Relaxed structures from a DFT study of one Cu atom on free-standing monolayer 1H-WSe2 with two Se vacancies, one in each face and as close as they can be

They can include metastable forms and reference structures, such as a clean host or a free molecule. Learned potentials proposed many of the starting structures, and made any amorphous part.

A slab (CuSe52W27, net moment 1 μB), relaxed in r2SCAN+rVV10:
80
Lattice="14.8463 8.5715 0 -14.8463 8.5715 0 0 0 17" pbc="T T F"
Se -1.616 2.817 6.685
Se 1.572 2.755 6.713
Se -4.937 2.876 6.692
Se 4.917 2.863 6.699
Se -9.919 5.747 6.695
Se -6.606 5.743 6.691
Se -3.296 5.725 6.69
Se -0.004 5.716 6.695
Se 3.28 5.697 6.696
Se 6.603 5.734 6.695
Se 9.938 5.762 6.7
Se -11.695 8.592 6.712
Se -8.294 8.601 6.696
Se -4.956 8.606 6.694
Se -1.652 8.597 6.691
Se 1.65 8.587 6.691
Se 4.954 8.585 6.694
Se 8.288 8.599 6.694
Se 11.68 8.621 6.711
Se -6.6 11.46 6.695
Se -3.277 11.486 6.694
Se 0.001 11.467 6.692
Se 3.289 11.463 6.69
Se 6.598 11.451 6.691
Se -1.562 14.413 6.712
Se 1.61 14.372 6.685
W 1.396 0.831 8.381
W -1.447 0.962 8.365
W -6.596 3.834 8.354
W -3.284 3.814 8.355
W -0.022 3.801 8.366
W 3.258 3.784 8.362
W 6.586 3.827 8.357
W -11.586 6.689 8.366
W -8.265 6.693 8.356
W -4.948 6.691 8.353
W -1.651 6.684 8.355
W 1.643 6.675 8.356
W 4.94 6.672 8.355
W 8.268 6.694 8.356
W 11.605 6.725 8.363
W -9.961 9.538 8.362
W 3.299 9.549 8.353
W 6.616 9.542 8.354
W -6.62 9.55 8.355
W -3.296 9.567 8.354
W 0.001 9.55 8.354
W 9.948 9.554 8.357
W -4.936 12.421 8.356
W -1.62 12.447 8.357
W 1.64 12.429 8.355
W 4.942 12.408 8.355
W 0.089 15.446 8.365
Se -1.629 2.83 10.038
Se 1.581 2.777 10.022
Se -4.941 2.88 10.017
Se 4.924 2.867 10.02
Se -9.911 5.74 10.023
Se -6.603 5.743 10.016
Se -3.299 5.728 10.018
Se -0.005 5.727 10.023
Se 3.283 5.705 10.018
Se 6.602 5.736 10.016
Se 9.931 5.758 10.017
Se -11.671 8.589 10.023
Se -8.285 8.599 10.019
Se -4.954 8.605 10.012
Se -1.652 8.598 10.016
Se 1.651 8.59 10.016
Se 4.954 8.587 10.012
Se 8.283 8.599 10.017
Se 11.668 8.624 10.014
Se 6.599 11.45 10.016
Se -6.599 11.458 10.016
Se -3.278 11.482 10.017
Se 0.003 11.461 10.016
Se 3.29 11.459 10.018
Se -1.565 14.401 10.013
Se 1.616 14.355 10.038
Cu 14.789 8.562 10.315
